Relaxed structures: amorphous Al0.9B0.1O0.91N0.39 on GaN

The learned potential PET-MAD made the insulator by melting and quenching. DFT then relaxed each cell, the stacks only partly.

A cell of the glass alone (Al50B6N22O51), relaxed in r2SCAN:
129
Lattice="11.4283 0.0293 -0.1189 0.0293 11.0448 0.2872 -0.1189 0.2872 10.9714" pbc="T T T"
Al 5.847 1.708 0.021
O 6.638 6.523 0.212
O 11.071 8.67 0.266
O 4.516 0.594 0.425
Al 6.701 4.711 0.612
O 2.485 9.238 0.678
N 9.311 10.19 0.743
Al 7.33 10.03 0.763
N 5.501 9.235 0.918
B 9.828 8.863 1.032
Al 10.331 0.399 1.326
N 10.006 2.287 1.278
N 6.584 2.854 1.262
Al 9.474 6.065 1.338
Al 1.407 10.52 1.27
O 3.883 2.587 1.399
N 3.846 7.009 1.361
Al 5.684 7.46 1.416
Al 2.252 3.248 1.452
B 3.846 1.146 1.59
B 3.788 5.576 1.597
O 2.5 0.646 1.699
O 5.06 4.921 1.663
N 9.124 7.839 1.71
O 8.125 4.939 1.817
N 2.542 4.987 1.813
Al 0.998 5.97 1.807
Al 8.24 2.511 1.99
N 10.878 5.256 2.293
Al 11 3.355 2.533
Al 5.264 3.344 2.604
O 1.157 7.517 2.641
O 4.714 0.755 2.716
Al 5.268 10.08 2.673
N 7.086 10.07 2.702
N 0.287 10.629 2.69
Al 2.961 7.841 2.803
N 1.256 2.741 2.857
Al 8.103 8.508 3.122
N 6.551 7.114 3.175
Al 1.253 0.947 3.327
O 8.414 1.496 3.393
O 3.847 9.247 3.352
Al 7.516 5.48 3.46
O 4.151 3.012 3.945
O 6.662 3.976 3.874
Al 7.891 10.933 4.081
O 10.379 3.524 4.181
Al 10.46 5.293 4.208
N 9.239 9.587 4.188
Al 10.953 10.217 4.224
O 11.189 0.942 4.303
Al 2.403 3.027 4.354
Al 4.352 1.184 4.464
O 8.866 5.874 4.487
Al 1.003 7.594 4.489
O 2.531 1.209 4.572
N 2.813 7.278 4.561
Al 5.642 6.971 4.797
O 0.605 9.105 5.138
Al 10.104 2.035 5.21
O 5.988 1.581 5.258
Al 3.621 9.085 5.306
O 4.68 10.558 5.322
O 0.095 6.274 5.389
Al 6.85 3.093 5.48
O 4.704 5.508 5.454
Al 2.907 5.714 5.54
N 1.987 4.134 5.698
O 7.345 10.358 5.72
O 8.572 2.776 5.92
O 4.977 8.119 5.893
O 6.936 6.747 5.986
Al 8.948 9.635 6.023
O 9.872 11.056 6.507
Al 5.946 11.075 6.565
B 5.274 5.156 6.707
Al 8.432 6.548 6.843
N 9.415 8.071 6.786
N 11.021 2.413 6.921
N 6.077 4.059 6.903
O 2.707 9.536 6.889
O 2.365 6.501 7.068
Al 1.263 3.323 7.213
Al 0.621 6.227 7.169
O 4.552 0.644 7.277
Al 6.008 7.611 7.342
Al 10.842 0.647 7.479
Al 9.397 3.226 7.518
O 9.11 5.058 7.619
O 4.949 6.115 7.768
B 10.215 8.287 7.899
Al 1.473 9.04 8.13
N 5.591 9.173 8.185
Al 3.927 9.984 8.173
O 2.435 2.59 8.271
O 0.724 4.822 8.277
N 0.114 7.645 8.277
O 7.103 10.965 8.299
O 7.882 2.575 8.384
Al 3.418 6.754 8.435
O 7.433 7.045 8.369
Al 3.826 1.628 8.525
Al 6.449 3.582 8.593
O 0.446 10.426 8.731
O 9.687 0.694 8.904
B 6.658 9.775 8.865
Al 7.975 0.99 9.049
O 9.784 8.918 9.092
N 2.947 8.401 9.176
O 5.181 2.59 9.391
Al 8.941 4.98 9.44
O 9.997 3.555 9.466
O 3.47 11.053 9.567
O 7.21 4.593 9.904
Al 1.44 5.025 9.894
O 2.987 5.821 9.86
Al 7.729 7.513 10.023
Al 10.853 7.583 10.005
O 7.312 9.288 10.028
Al 10.485 10.388 10.059
N 9.371 6.48 10.419
O 7.054 0.879 10.573
Al 10.931 2.655 10.631
Al 2.609 7.675 10.82
O 0.04 0.793 10.905
O 1.031 3.621 10.941
O 0.87 6.652 10.927
Al 3.936 10.278 11.057

A cell of the glass alone (Al50B6N22O51), relaxed in r2SCAN:
129
Lattice="11.3838 -0.1602 -0.0861 -0.1602 11.8971 0.126 -0.0861 0.126 11.2938" pbc="T T T"
Al 8.781 7.807 0.066
Al 10.841 0.654 0.258
O 1.174 1.163 0.295
O 5.761 3.935 0.406
O 4.8 1.112 0.533
O 10.481 10.832 0.478
Al 2.951 0.965 0.581
Al 8.647 2.818 1
Al 3.281 5.04 1.163
O 3.995 6.772 1.222
N 1.624 4.243 1.323
N 9.224 6.489 1.308
O 9.724 1.481 1.373
Al 6.854 9.493 1.515
O 5.662 10.846 1.502
Al 5.157 0.634 2.216
Al 6.053 3.894 2.172
Al 10.198 10.069 2.23
N 8.211 3.873 2.426
O 4.258 4.3 2.44
N 8.428 9.583 2.436
O 3.299 0.868 2.506
O 11.091 8.61 2.504
O 6.342 5.651 2.573
Al 8.099 5.736 2.566
Al 5.089 6.929 2.632
O 6.114 2.162 2.692
Al 10.308 7.129 2.726
O 6.218 8.264 2.715
Al 0.727 4.256 2.85
Al 10.099 1.048 3.087
O 10.753 11.496 3.085
O 0.047 5.934 3.286
N 10.946 2.73 3.697
O 5.744 0.022 3.816
Al 7.76 8.469 3.769
O 8.576 1.479 3.942
O 3.947 6.638 3.927
N 8.798 6.853 3.919
Al 9.048 3.252 3.973
Al 3.676 4.569 4.072
Al 2.978 1.291 4.235
Al 6.802 1.408 4.177
O 1.897 4.559 4.194
O 3.999 2.685 4.562
Al 0.973 5.963 4.834
B 0.293 2.577 4.996
O 4.67 9.291 4.953
O 1.552 2.031 5.123
Al 4.681 10.997 5.105
Al 3.55 7.837 5.22
O 2.022 8.709 5.157
Al 9.183 5.984 5.474
O 7.301 8.714 5.503
N 8.755 4.07 5.564
O 4.472 4.794 5.617
N 3.052 11.753 5.556
Al 1.889 10.255 5.832
N 6.444 1.982 5.871
Al 5 3.127 6.018
N 11.028 5.733 6.034
O 2.335 6.382 5.997
O -0.085 2.902 6.317
O 0.412 11.005 6.263
Al 5.811 9.111 6.488
O 5.763 10.954 6.551
Al 10.278 4.128 6.66
O 4.624 7.771 6.755
Al 3.237 4.955 6.875
Al 1.657 2.767 6.967
Al 7.718 3.053 6.989
O 8.453 6.572 6.975
Al 8.16 8.315 7.019
O 9.699 9.057 7.009
O 10.263 0.13 7.126
Al 6.229 0.617 7.177
Al 3.022 0.054 7.335
O 3.55 3.067 7.266
B 11.064 11.09 7.28
O 6.161 3.989 7.413
Al 1.022 6.502 7.355
O 1.606 4.549 7.479
O 2.548 10.199 7.687
B 10.736 8.953 7.833
O 4.521 0.83 7.942
O 1.771 1.313 8.037
N 7.72 1.393 8.122
N 9.259 3.977 8.21
B 5.761 5.079 8.203
O 4.364 5.415 8.167
N 6.843 8.835 8.209
Al 4.113 7.171 8.27
N 0.091 7.91 8.275
O 2.397 7.317 8.359
Al 9.321 0.509 8.503
Al 8.358 5.639 8.521
N -0.074 10.325 8.603
Al 1.634 9.016 8.739
Al 3.994 2.26 8.88
N 6.605 5.843 8.978
O 8.757 10.862 9.472
Al 10.174 3.151 9.583
Al 6.479 7.586 9.633
Al 7.143 10.092 9.603
Al 6.85 1.263 9.725
O 5.548 2.63 9.698
N 10.476 1.323 9.753
Al 1.119 1.872 9.824
O 0.57 3.611 9.786
Al 10.721 7.284 9.751
O 4.675 7.702 9.83
N 9 6.632 9.896
N 6.055 11.499 9.949
Al 10.296 10.288 10.141
O 2.88 2.15 10.206
N 2.157 8.826 10.569
O 2.783 5.649 10.714
O 10.226 8.66 10.731
O -0.007 6.097 10.769
B 6.052 3.076 10.921
Al 1.209 4.83 10.904
Al 3.293 7.368 10.901
N 7.101 8.79 11.045
B 2.522 10.034 11.015
O 9.541 3.847 11.127
O 7.272 2.342 11.156
Al 9.687 5.574 11.241
N 2.996 11.23 11.28
Al 4.848 11.485 11.265

A cell of the glass alone (Al50B6N22O51), relaxed in r2SCAN:
129
Lattice="11.5678 0.0061 -0.1025 0.0061 11.6373 0.1873 -0.1025 0.1873 11.8537" pbc="T T T"
Al 4.46 3.636 0.214
O 3.905 10.791 0.164
Al 3.216 0.702 0.251
Al 7.812 8.623 0.512
O 11.485 11.196 0.539
O 6.526 0.133 0.584
O 10.454 4.742 0.609
O 9.417 1.284 0.74
O 0.924 6.939 0.725
Al 10.455 9.744 0.663
O 8.725 10.174 0.801
O 2.902 4.008 0.853
Al 5.316 10.447 1.036
Al 2.232 5.628 1.182
O 6.232 8.902 1.27
Al 8.17 0.086 1.387
Al 11.099 0.98 1.405
N 7.533 4.514 1.382
O 8.609 7.448 1.532
O 0.628 2.221 1.55
N 5.663 2.812 1.571
Al 9.368 4.269 1.85
O 3.164 1.38 1.892
Al 2.049 2.996 2.102
N 10.912 8.82 2.133
B 6.566 3.79 2.208
O 2.809 6.94 2.256
Al 1.119 7.937 2.282
Al 7.771 6.133 2.374
O 1.33 4.655 2.499
Al 10.213 7.167 2.707
O 1.711 9.646 2.702
O 4.767 10.257 2.666
Al 4.543 2.006 2.86
O 10.884 0.203 2.982
O 9.636 2.952 2.951
Al 5.757 8.611 3.11
N 8.093 0.36 3.16
N 9.341 5.593 3.188
O 6.502 6.916 3.333
Al 11.539 10.132 3.315
B 3.646 6.821 3.372
Al 3.292 9.782 3.403
O 3.363 3.181 3.577
O 6.485 4.139 3.564
Al 9.518 1.314 3.743
N 4.117 5.567 3.837
N 0.39 7.004 3.79
N 4.029 8.1 3.92
O 5.215 0.831 4.005
Al 0.862 5.236 4.083
B 3.257 4.464 4.186
O 6.601 9.581 4.316
Al 9.578 4.094 4.449
Al 5.845 5.586 4.402
Al 6.804 11.433 4.409
O 11.233 4.495 4.973
O 2.248 4.706 5.048
O 9.629 2.157 5.249
N 0.139 9.719 5.157
N 3.241 10.348 5.191
Al 0.291 7.93 5.394
Al 4.572 11.59 5.61
Al 3.556 8.545 5.664
Al 1.528 10.558 5.833
N 8.923 4.573 6.129
Al 6.517 9.362 6.103
O 6.101 5.887 6.188
O 10.621 7.09 6.31
N 6.302 11.224 6.268
O 1.969 7.978 6.415
O 3.728 1.002 6.512
Al 10.83 5.146 6.591
O 5.021 8.345 6.613
O 7.989 8.77 6.649
Al 9.338 2.852 6.827
Al 7.579 5.246 7.097
Al 9.283 7.836 7.216
O 3.859 3.65 7.298
N 1.585 11.579 7.279
O 10.829 0.346 7.415
B 2.69 0.673 7.424
Al 5.074 6.743 7.509
Al 4.421 2.141 7.713
O 10.699 3.601 7.74
N 0.854 5.456 7.727
Al 2.554 4.602 7.844
N 8.338 1.806 7.922
Al 1.802 7.007 7.952
O 8.345 6.584 8.074
Al 6.79 11.67 8.082
B 0.432 11.481 8.171
O 6.801 4.319 8.321
N 3.448 6.211 8.293
O 5.848 1.55 8.436
Al 9.517 0.609 8.501
O 10.056 8.779 8.502
O 3.026 1.312 8.602
Al 7.126 2.744 8.906
O 5.758 10.425 8.855
O 8.359 10.95 8.977
Al 0.168 4.265 9.085
N 5.716 7.199 9.203
O 1.849 3.624 9.331
O 1.077 7.855 9.434
Al 6.08 8.939 9.533
Al -0.065 9.194 9.541
N 0.566 10.841 9.452
Al 7.513 6.775 9.662
Al 8.957 9.492 9.736
Al 2.686 2.262 10.039
O 10.201 1.017 10.099
Al 4.296 6.137 10.08
O 10.411 3.537 10.512
O 0.001 5.465 10.527
N 7.609 8.567 10.514
Al 0.226 0.284 10.657
O 8.196 5.647 10.703
N 7.398 2.709 10.802
Al 1.134 6.815 10.873
O 10.395 9.295 10.876
Al 9.221 2.247 10.961
O 1.665 1.239 11.051
N 5.27 5.009 11.11
N 4.174 2.175 11.159
B 10.688 4.685 11.216
O 2.791 6.355 11.164
Al 7.035 4.59 11.372
Al 5.967 1.917 11.752

A cell of the glass alone (Al50B6N22O51), relaxed in r2SCAN:
129
Lattice="11.5436 0.0013 -0.1463 0.0013 11.3994 0.0687 -0.1463 0.0687 11.7588" pbc="T T T"
O 10.921 9.338 0.143
O 6.172 10.314 0.409
N 1.35 3.027 0.695
Al 1.839 1.124 0.824
O 10.327 4.522 0.84
Al 9.776 8.064 0.857
N 0.009 0.684 0.993
O 7.28 2.069 1.075
Al 10.978 2.612 1.05
N 5.383 7.363 1.235
N 8.241 8.921 1.27
O 3.864 9.723 1.35
O 3.639 4.904 1.592
Al 6.381 8.904 1.584
Al 11.323 10.443 1.59
Al 3.944 6.715 2.15
N 10.724 7.206 2.188
O 2.405 0.56 2.422
Al 10.955 5.138 2.377
O 2.372 7.396 2.451
O 1.123 9.635 2.524
Al 6.531 2.167 2.604
Al 1.486 3.467 2.569
Al 2.836 10.167 2.638
N 11.174 3.128 2.849
O 1.169 5.183 2.805
O 10.14 10.264 2.863
Al 0.779 7.952 2.955
O 5.213 1.035 3.107
O 5.81 3.725 3.116
Al 4.169 4.235 3.127
O 6.679 9.657 3.214
B 9.829 7.017 3.35
Al 8.531 9.486 3.435
Al 3.424 1.109 3.739
N 2.922 2.99 3.743
O 9.949 5.661 3.757
N 3.977 5.928 3.845
O 8.968 7.842 3.911
Al 5.558 10.806 3.89
Al 2.099 6.161 4.027
O 7.452 2.216 4.133
B 10.769 2.535 4.098
N 3.824 10.408 4.191
Al 10.584 10.918 4.471
N 11.09 1.242 4.631
N 0.932 7.411 4.748
Al 6.583 3.815 4.772
O 10.059 3.237 5.113
N 8.965 10.496 5.12
Al 9.378 4.883 5.243
O 7.717 4.975 5.188
B 4.47 5.948 5.181
O 1.723 5.049 5.404
O 0.578 10.349 5.422
O 6.321 11.203 5.45
O 2.672 0.859 5.454
Al 2.373 3.412 5.492
O 5.152 4.786 5.55
Al 7.148 1.375 5.633
Al 0.962 0.785 5.903
Al 1.144 8.771 5.911
Al 3.414 10.675 5.955
O 4.12 6.829 6.095
O 6.146 2.706 6.29
Al 10.324 1.814 6.414
O 1.082 2.646 6.446
Al 0.56 6.058 6.388
B 8.592 10.97 6.381
O 10.402 5.519 6.504
O 2.74 9.153 6.631
N 8.579 1.061 6.768
Al 6.104 10.126 6.919
O 3.318 3.53 7.064
Al 5.037 3.889 7.072
O 0.439 7.769 7.245
O 4.627 11.116 7.197
O -0.063 0.597 7.349
Al 3.923 7.975 7.34
O 7.873 10.087 7.291
N 5.514 8.672 7.805
Al 1.692 3.489 7.927
O 8.553 4.261 7.929
O 10.303 2.716 7.987
Al 10.478 4.537 8.084
N 0.902 5.154 8.085
Al 8.466 2.461 8.276
Al 8.513 8.799 8.413
B -0.089 8.163 8.463
O 2.286 11.386 8.533
O 8.026 7.019 8.563
N 10.313 8.881 8.622
N 5.627 4.679 8.665
Al 7.456 5.306 8.731
O 3.319 6.886 8.716
Al 3.975 11.403 8.802
Al 0.806 0.767 8.869
O 4.467 1.69 9.124
Al 1.676 6.331 9.285
N 1.444 2.514 9.509
Al 4.781 6.158 9.479
O 0.759 7.922 9.62
Al 5.843 8.999 9.579
N 7.303 2.341 9.719
Al 5.598 2.999 9.719
O 10.694 4.635 9.943
N 7.676 9.201 10.006
O 4.607 10.25 10.015
O 11.318 11.233 9.969
Al 11.147 9.417 10.154
Al 3.118 2.026 10.287
N 5.876 7.343 10.45
Al 7.779 7.28 10.397
O 7.869 5.341 10.48
Al 0.691 3.808 10.695
O 1.813 5.224 10.711
O 4.133 3.419 10.853
Al 10.339 0.65 11.149
Al 9.523 5.268 11.119
O 4.175 6.054 11.184
O 8.651 0.179 11.315
Al 7.978 1.891 11.347
O 9.781 2.358 11.348
O 9.405 7.061 11.25
N 3.025 0.687 11.456
Al 7.71 10.119 11.581
Al 3.21 4.678 11.684
B 5.151 6.996 11.666
Al 4.262 10.742 11.764

A cell of the glass alone (Al50B6N22O51), relaxed in r2SCAN:
129
Lattice="11.2985 -0.1207 -0.0473 -0.1207 11.6029 0.1377 -0.0473 0.1377 11.8539" pbc="T T T"
Al 10.227 6.716 0.08
N 2.391 4.266 0.197
O 5.09 5.896 0.179
O 8.537 3.831 0.29
N 0.71 6.491 0.448
Al 2.523 7.758 0.452
N 4.15 8.965 0.573
Al 5.373 7.577 0.673
Al 4.114 4.466 0.905
N 8.872 0.891 0.987
O 2.402 1.55 0.982
O 11.086 3.074 1.145
Al 0.895 4.677 1.191
Al 4 0.57 1.323
Al 9.312 2.645 1.266
O 1.911 9.287 1.276
B 3.333 9.686 1.511
N 0.162 11.601 1.517
Al 0.748 1.738 1.726
O 9.548 6.493 1.826
O 3.016 6.859 1.887
Al 9.745 11.384 2.15
B 2.795 2.134 2.311
O 5.668 7.425 2.41
O 9.949 9.618 2.366
Al 0.569 9.885 2.354
N 4.181 1.974 2.475
N 3.636 10.666 2.489
O 4.601 4.776 2.589
O 1.022 5.064 2.886
Al 1.519 6.768 2.9
O 9.234 3.248 3.04
Al 9.853 7.906 3.027
N 1.66 2.428 3.131
Al 9.153 5.105 3.088
O 7.417 5.269 3.166
Al 4.231 6.465 3.226
N 0.416 8.163 3.38
O 10.124 0.563 3.73
Al 6.828 6.927 3.655
Al 5.905 4.529 3.82
O 1.16 10.774 3.843
N 8.234 8.045 4.004
Al 1.74 3.963 4.146
Al 2.95 10.935 4.149
Al 4.338 2.209 4.24
O 2.714 6.527 4.217
Al 9.3 2.063 4.386
O 5.949 2.932 4.542
O 9.952 5.772 4.459
N 5.492 6.146 4.669
O 3.358 3.582 4.83
Al -0.113 11.353 4.874
B 8.152 8.91 5.022
O 7.867 1.347 5.065
Al 0.879 8.752 5.097
N 3.822 0.661 5.218
O 2.668 9.45 5.206
O 1.129 4.896 5.542
O 10.866 9.717 5.665
Al 11.011 5.802 5.831
O 0.852 0.729 5.902
O 10.145 2.64 5.929
Al 2.323 6.347 5.939
B 3.729 8.964 6.025
N 8.151 9.755 6.033
Al 6.643 2.383 6.202
O 3.716 7.632 6.214
Al 7.848 11.553 6.285
Al 4.967 6.394 6.401
N 0.803 7.395 6.366
Al 2.496 1.044 6.58
Al 3.467 3.689 6.624
Al 4.867 11.514 6.621
N 4.638 9.762 6.73
O 9.623 0.077 6.825
Al 10.905 1.32 6.851
O 3.478 5.396 6.888
O 5.108 3.179 6.985
N 7.637 3.56 7.12
N 6.56 0.563 7.173
O 2.248 2.627 7.153
Al 9.346 3.758 7.198
Al 9.717 9.858 7.209
O 10.243 5.287 7.341
O 6.118 6.098 7.591
Al 6.221 4.402 7.848
Al 0.813 8.019 8.133
N 2.783 11.531 8.139
Al 3.675 9.873 8.281
O 0.104 1.03 8.516
N 2.556 8.489 8.538
N -0.055 9.681 8.485
O 10.108 3.34 8.775
O 8.658 9.372 8.868
Al 1.087 11.167 8.853
Al 6.918 0.561 9.111
Al 10.838 5.034 9.099
O 0.396 6.753 9.319
O 5.423 4.22 9.432
O 5.419 1.337 9.551
Al 10.323 1.815 9.58
B 2.848 7.804 9.623
O 8.606 1.277 9.736
O 4.435 10.331 9.753
Al 3.646 0.372 9.926
O 1.028 4.414 9.857
Al 10.12 9.449 9.891
O 3.117 2.176 10.151
Al 4.773 2.779 10.221
Al 7.683 9.076 10.381
O 1.664 11.257 10.544
O 7.524 5.49 10.62
N 2.926 7.088 10.715
N 7.039 10.831 10.695
Al 1.762 3.078 10.831
O 9.847 5.417 10.769
Al 1.558 5.877 10.765
O 0.285 1.939 10.915
Al 5.914 5.002 10.935
O 10.118 10.975 10.859
O 9.42 8.302 11.098
Al 8.574 0.227 11.216
B 8.594 4.894 11.164
O 6.348 8.411 11.268
Al 5.27 10.191 11.298
Al 0.472 0.206 11.44
O 4.469 0.168 11.625
O 5.163 3.554 11.777

A cell of the glass alone (Al50B6N22O51), relaxed in r2SCAN:
129
Lattice="11.298 -0.134 0.0097 -0.134 11.4468 -0.2202 0.0097 -0.2202 11.7081" pbc="T T T"
O 11.051 7.288 -0.053
N 6.36 7.77 -0.138
O 5.443 10.858 -0.129
N 5.895 2.331 0.113
O 8.262 2.991 0.109
Al 2.308 10.309 0.051
N 2.912 0.649 0.204
O 1.322 4.863 0.333
B 7.221 2.002 0.42
N 3.407 8.808 0.412
Al 9.211 11.095 0.578
O 0.838 9.855 0.84
N 4.43 5.387 0.917
O 7.981 9.798 0.949
N 10.489 2.848 1.11
O 6.999 5.275 1.116
N 7.802 0.903 1.213
Al 0.528 6.356 1.222
Al 5.868 6.62 1.229
Al 6.607 10.859 1.228
B 9.165 3.108 1.284
O 1.87 7.299 1.603
B 2.894 8.129 1.605
O 10.749 0.199 1.691
Al 2.697 1.361 1.92
O 1.353 2.371 2.232
O 3.986 2.491 2.386
Al 0.376 10.646 2.354
O 11.057 5.309 2.533
O 5.618 10.334 2.476
N 8.525 3.326 2.584
Al 4.055 4.564 2.588
O 2.202 11.324 2.633
Al 10.919 1.723 2.698
Al 7.321 4.701 2.737
Al 0.997 4.048 2.804
O 3.504 8.348 2.836
O 6.071 7.472 2.852
O 10.659 9.221 2.933
Al 7.958 1.61 2.991
Al 5.126 8.958 3.263
N 2.479 4.9 3.358
O 8.431 8.776 3.537
Al 5.185 2.49 3.618
N 5.739 4.276 3.567
O 9.343 0.912 3.676
Al 9.77 4.42 3.764
B 9.653 9.228 3.8
O 6.469 1.283 3.874
O 11.037 3.158 3.867
N 8.391 5.732 3.869
Al 7.57 7.356 3.853
O 0.346 0.386 4.166
Al 1.83 11.254 4.409
Al 2.917 8.411 4.586
O 1.704 9.586 4.728
O 4.497 9.279 4.877
Al 2.206 5.487 5.043
Al 10.108 0.225 5.087
O 9.832 9.854 5.107
N 4.852 2.629 5.415
O 3.045 6.936 5.426
Al 6.191 3.951 5.462
O 7.285 7.367 5.589
O 2.663 0.822 5.845
Al 6.153 1.339 5.761
O 9.481 4.314 5.754
Al 8.472 5.832 5.791
O 2.187 3.882 5.864
Al 3.205 2.512 6.025
O 7.408 2.609 6.012
O 0.749 5.777 6.249
O 9.694 1.112 6.447
Al 4.627 9.916 6.51
O 9.681 7.106 6.569
Al 9.275 2.784 6.739
Al 9.856 8.948 6.663
N 6.773 5.131 6.775
Al 6.306 6.945 6.949
N 5.408 0.159 6.968
Al 0.982 4.188 7.105
Al 0.02 7.02 7.209
O 5.517 8.582 7.21
O 0.29 8.788 7.329
O 3.043 10.082 7.384
O 11.139 2.852 7.588
Al 3.076 0.476 7.679
O 3.028 2.352 7.765
O 8.987 9.786 7.789
O 5.648 2.74 8.338
Al 6.91 3.941 8.27
Al 1.425 9.877 8.27
N 1.403 0.282 8.64
Al 5.866 0.922 8.581
N 8.512 2.953 8.57
O 1.769 4.683 8.579
Al 0.101 1.619 8.702
O 6.528 6.994 8.712
O 0.203 6.459 8.947
Al 5.965 8.646 8.89
B 8.553 1.516 9.001
Al 4.07 2.786 9.087
B 1.57 5.811 9.248
Al 8.603 10.593 9.236
N 7.513 0.614 9.273
O 9.824 0.944 9.318
N 4.139 0.941 9.573
O 4.457 8.725 9.771
O 7.222 9.42 9.796
N 6.896 4.575 10.102
N 1.558 9.315 10.068
Al 2.228 0.928 10.227
N 2.466 6.342 10.181
O 0.972 2.276 10.287
Al 8.533 3.706 10.297
Al 10.312 6.181 10.344
Al 7.048 6.37 10.261
Al 2.877 8.049 10.325
O 8.742 6.973 10.377
O 3.988 3.809 10.485
O 10.161 4.427 10.632
N 9.675 9.811 10.775
Al 8.138 8.618 11.139
Al -0.029 9.036 11.127
Al 4.746 0.716 11.344
Al 0.161 3.393 11.43
Al 3.031 5.061 11.376
Al 5.102 8.894 11.437
Al 5.655 3.974 11.519
